Relaxed crystal structures

Fe3CrV4O16 (C2), relaxed in r2SCAN+U:
{"group": "C2", "cell": {"a": 9.912, "b": 8.927, "c": 6.843, "beta": 107.3}, "sites": [["Fe", "2a", 0, 0, 0], ["Fe", "4c", 0.2068, 0.8084, 0.3663], ["Cr", "2a", 0, 0.6315, 0], ["V", "2b", 0, 0.0575, 0.5], ["V", "2b", 0, 0.5591, 0.5], ["V", "4c", 0.2279, 0.3148, 0.0971], ["O", "4c", 0.046, 0.6542, 0.2999], ["O", "4c", 0.0459, 0.9633, 0.2993], ["O", "4c", 0.1359, 0.4728, 0.0281], ["O", "4c", 0.1362, 0.1567, 0.0266], ["O", "4c", 0.1394, 0.8092, 0.0395], ["O", "4c", 0.1421, 0.161, 0.6092], ["O", "4c", 0.1421, 0.4559, 0.6103], ["O", "4c", 0.2009, 0.8123, 0.6446]]}

Fe2Si4O11 (P-1), relaxed in r2SCAN+U:
{"group": "P-1", "cell": {"a": 5.262, "b": 5.263, "c": 9.819, "alpha": 87.42, "beta": 98.8, "gamma": 117.83}, "sites": [["Fe", "2i", 0.6937, 0.3067, -0.0001], ["Si", "2i", 0.7064, 0.984, 0.2976], ["Si", "2i", 0.0607, 0.6303, 0.2983], ["O", "1e", 0.5, 0.5, 0], ["O", "2i", 0.6135, 0.0058, 0.133], ["O", "2i", 0.0394, 0.5785, 0.1334], ["O", "2i", 0.4046, 0.8031, 0.3614], ["O", "2i", 0.8963, 0.3114, 0.362], ["O", "2i", 0.9005, 0.8173, 0.3257]]}

FeAlSi4O11 (P1), relaxed in r2SCAN+U:
{"group": "P1", "cell": {"a": 5.234, "b": 5.245, "c": 9.648, "alpha": 87.05, "beta": 99.16, "gamma": 118.23}, "sites": [["Fe", "1a", 0.6852, 0.3224, -0.003], ["Al", "1a", 0.3079, 0.7008, -0.0026], ["Si", "1a", 0.7101, 0.9852, 0.2924], ["Si", "1a", 0.2792, 0.0121, 0.7058], ["Si", "1a", 0.0728, 0.634, 0.294], ["Si", "1a", 0.9365, 0.3684, 0.7052], ["O", "1a", 0.535, 0.5596, -0.0196], ["O", "1a", 0.5932, 1.0036, 0.127], ["O", "1a", 0.3564, 0.9875, 0.8751], ["O", "1a", 0.0629, 0.5794, 0.1273], ["O", "1a", 0.9794, 0.4239, 0.8742], ["O", "1a", 0.416, 0.8003, 0.3646], ["O", "1a", 0.5874, 0.2016, 0.6468], ["O", "1a", 0.8988, 0.314, 0.3577], ["O", "1a", 0.0993, 0.686, 0.6373], ["O", "1a", 0.9123, 0.8252, 0.3139], ["O", "1a", 0.0801, 0.172, 0.6698]]}

KFeMo2O8 (P-3m1), relaxed in r2SCAN+U:
{"group": "P-3m1", "cell": {"a": 5.693, "c": 7.06}, "sites": [["K", "1a", 0, 0, 0], ["Fe", "1b", 0, 0, 0.5], ["Mo", "2d", "1/3", "2/3", 0.252], ["O", "2d", "1/3", "2/3", 0.0081], ["O", "6i", 0.162, 0.838, 0.331]]}

KFeSi4O10 (P21212), relaxed in r2SCAN+U:
{"group": "P2_12_12", "cell": {"a": 7.231, "b": 7.407, "c": 8.09}, "sites": [["K", "2a", 0, 0, 0.0333], ["Fe", "2b", 0.5, 0, 0.2005], ["Si", "4c", 0.7503, 0.6927, 0.286], ["Si", "4c", 0.818, 0.287, 0.3433], ["O", "4c", 0.67, 0.779, 0.4565], ["O", "4c", 0.9721, 0.723, 0.2719], ["O", "4c", 0.7199, 0.4746, 0.2846], ["O", "4c", 0.644, 0.7886, 0.1348], ["O", "4c", 0.7104, 0.1189, 0.2699]]}

FeScSi2O7 (C2), relaxed in r2SCAN+U:
{"group": "C2", "cell": {"a": 6.416, "b": 8.346, "c": 4.665, "beta": 102.73}, "sites": [["Sc", "2a", 0, 0.308, 0], ["Fe", "2a", 0, 0.6892, 0], ["Si", "4c", 0.2249, 1.0044, 0.408], ["O", "2b", 0, 0.0318, 0.5], ["O", "4c", 0.3962, -0.0008, 0.7227], ["O", "4c", 0.2484, 0.1609, 0.2067], ["O", "4c", 0.2223, 0.8407, 0.2166]]}

Fe2W3O12 (Pbcn), relaxed in r2SCAN+U:
{"group": "Pbcn", "cell": {"a": 12.936, "b": 9.355, "c": 9.43}, "sites": [["Fe", "8d", 0.3802, 0.2493, 0.4644], ["W", "4c", 0, 0.4777, 0.25], ["W", "8d", 0.3546, 0.3999, 0.1222], ["O", "8d", 0.1398, 0.0878, 0.0963], ["O", "8d", 0.0578, 0.3702, 0.1172], ["O", "8d", 0.2585, 0.3236, 0.0112], ["O", "8d", 0.4034, 0.0887, 0.3262], ["O", "8d", 0.476, 0.3235, 0.0803], ["O", "8d", 0.3261, 0.367, 0.3036]]}

Fe2W2MoO12 (Pbcn), relaxed in r2SCAN+U:
{"group": "Pbcn", "cell": {"a": 12.923, "b": 9.347, "c": 9.411}, "sites": [["Fe", "8d", 0.3809, 0.249, 0.4649], ["Mo", "4c", 0, 0.4785, 0.25], ["W", "8d", 0.3543, 0.4006, 0.1228], ["O", "8d", 0.1393, 0.0888, 0.0978], ["O", "8d", 0.0565, 0.3715, 0.1171], ["O", "8d", 0.2574, 0.3255, 0.012], ["O", "8d", 0.4036, 0.089, 0.3249], ["O", "8d", 0.4755, 0.3236, 0.0799], ["O", "8d", 0.3262, 0.3672, 0.3047]]}

Fe2W2MoO12 (Pbcn), relaxed in r2SCANh:
{"group": "Pbcn", "cell": {"a": 12.884, "b": 9.308, "c": 9.373}, "sites": [["Fe", "8d", 0.381, 0.2487, 0.4653], ["Mo", "4c", 0, 0.4785, 0.25], ["W", "8d", 0.3545, 0.4001, 0.1225], ["O", "8d", 0.1392, 0.0883, 0.0972], ["O", "8d", 0.0568, 0.3712, 0.1176], ["O", "8d", 0.2572, 0.3249, 0.0122], ["O", "8d", 0.4039, 0.0885, 0.3257], ["O", "8d", 0.4753, 0.3232, 0.0788], ["O", "8d", 0.3269, 0.3666, 0.3044]]}

Fe2Mo3O12 (Pbcn), relaxed in r2SCANh:
{"group": "Pbcn", "cell": {"a": 12.821, "b": 9.282, "c": 9.356}, "sites": [["Fe", "8d", 0.3802, 0.2491, 0.4641], ["Mo", "4c", 0, 0.4773, 0.25], ["Mo", "8d", 0.3544, 0.4002, 0.1221], ["O", "8d", 0.1402, 0.0875, 0.0961], ["O", "8d", 0.057, 0.3698, 0.1172], ["O", "8d", 0.2588, 0.3242, 0.0107], ["O", "8d", 0.4035, 0.0878, 0.3257], ["O", "8d", 0.4758, 0.3246, 0.0809], ["O", "8d", 0.3254, 0.3664, 0.3026]]}

KFeSi3O8 (P3), relaxed in r2SCAN+U:
{"group": "P3", "cell": {"a": 5.294, "c": 7.944}, "sites": [["K", "1a", 0, 0, 0], ["Fe", "1b", "1/3", "2/3", 0.2797], ["Si", "1b", "1/3", "2/3", 0.7046], ["Si", "1c", "2/3", "1/3", 0.286], ["Si", "1c", "2/3", "1/3", 0.6974], ["O", "1b", "1/3", "2/3", 0.509], ["O", "1c", "2/3", "1/3", 0.4962], ["O", "3d", 0.3994, 0.0316, 0.2158], ["O", "3d", 0.4985, 0.4959, 0.7776]]}

Fe2W2MoO12 (C2/c), relaxed in r2SCAN+U:
{"group": "C2/c", "cell": {"a": 16.071, "b": 9.327, "c": 9.58, "beta": 123.51}, "sites": [["Fe", "8f", 0.8953, 0.7501, 0.4257], ["Mo", "4e", 0, 0.9652, 0.25], ["W", "8f", 0.1385, 0.6127, 0.7452], ["O", "8f", 0.9298, 0.9252, 0.5723], ["O", "8f", 0.0414, 0.6978, 0.5601], ["O", "8f", 0.8821, 0.6378, 0.5926], ["O", "8f", 0.9168, 0.858, 0.2708], ["O", "8f", 0.8609, 0.574, 0.2898], ["O", "8f", 0.7537, 0.8084, 0.3033]]}

Fe2W2MoO12 (P-1), relaxed in r2SCAN+U:
{"group": "P-1", "cell": {"a": 9.203, "b": 9.232, "c": 9.515, "alpha": 118.38, "beta": 89.77, "gamma": 120.02}, "sites": [["Fe", "2i", 0.1486, 0.2847, 0.4216], ["Fe", "2i", 0.3508, 0.7105, 0.0708], ["W", "2i", 0.0289, 0.7814, 0.2414], ["W", "2i", 0.2502, 0.7775, 0.7535], ["Mo", "2i", 0.4725, 0.508, 0.2557], ["O", "2i", 0.0307, 0.2273, 0.5844], ["O", "2i", 0.0765, 0.7918, 0.6991], ["O", "2i", 0.0831, 0.0094, 0.2717], ["O", "2i", 0.1554, 0.4169, 0.9419], ["O", "2i", 0.2235, 0.7356, 0.9189], ["O", "2i", 0.2132, 0.7636, 0.2242], ["O", "2i", 0.2344, 0.5721, 0.5762], ["O", "2i", 0.2647, 0.3571, 0.268], ["O", "2i", 0.3679, 0.3466, 0.5485], ["O", "2i", 0.4747, 0.6478, 0.8964], ["O", "2i", 0.4569, 1.0018, 0.8159], ["O", "2i", 0.5274, 0.3313, 0.7959]]}

Fe2W2MoO12 (P21/c), relaxed in r2SCAN+U:
{"group": "P2_1/n", "cell": {"a": 9.234, "b": 9.419, "c": 12.871, "beta": 89.4}, "sites": [["Fe", "4e", 0.2493, 0.4688, 0.3818], ["Fe", "4e", 0.2509, 0.0337, 0.6214], ["W", "4e", 0.4734, 0.2492, -0.008], ["W", "4e", 0.3958, 0.1216, 0.3533], ["Mo", "4e", 0.3932, 0.3827, 0.6424], ["O", "4e", 0.0803, 0.1012, 0.1134], ["O", "4e", 0.0812, 0.419, 0.8338], ["O", "4e", 0.3899, 0.1145, 0.0683], ["O", "4e", 0.3391, 0.3576, 0.9352], ["O", "4e", 0.2892, 0.0248, 0.263], ["O", "4e", 0.3463, 0.5, 0.7438], ["O", "4e", 0.085, 0.3244, 0.392], ["O", "4e", 0.0817, 0.1456, 0.5748], ["O", "4e", 0.3445, 0.0738, 0.4815], ["O", "4e", 0.2897, 0.4241, 0.5322], ["O", "4e", 0.375, 0.3081, 0.337], ["O", "4e", 0.351, 0.2063, 0.6774]]}
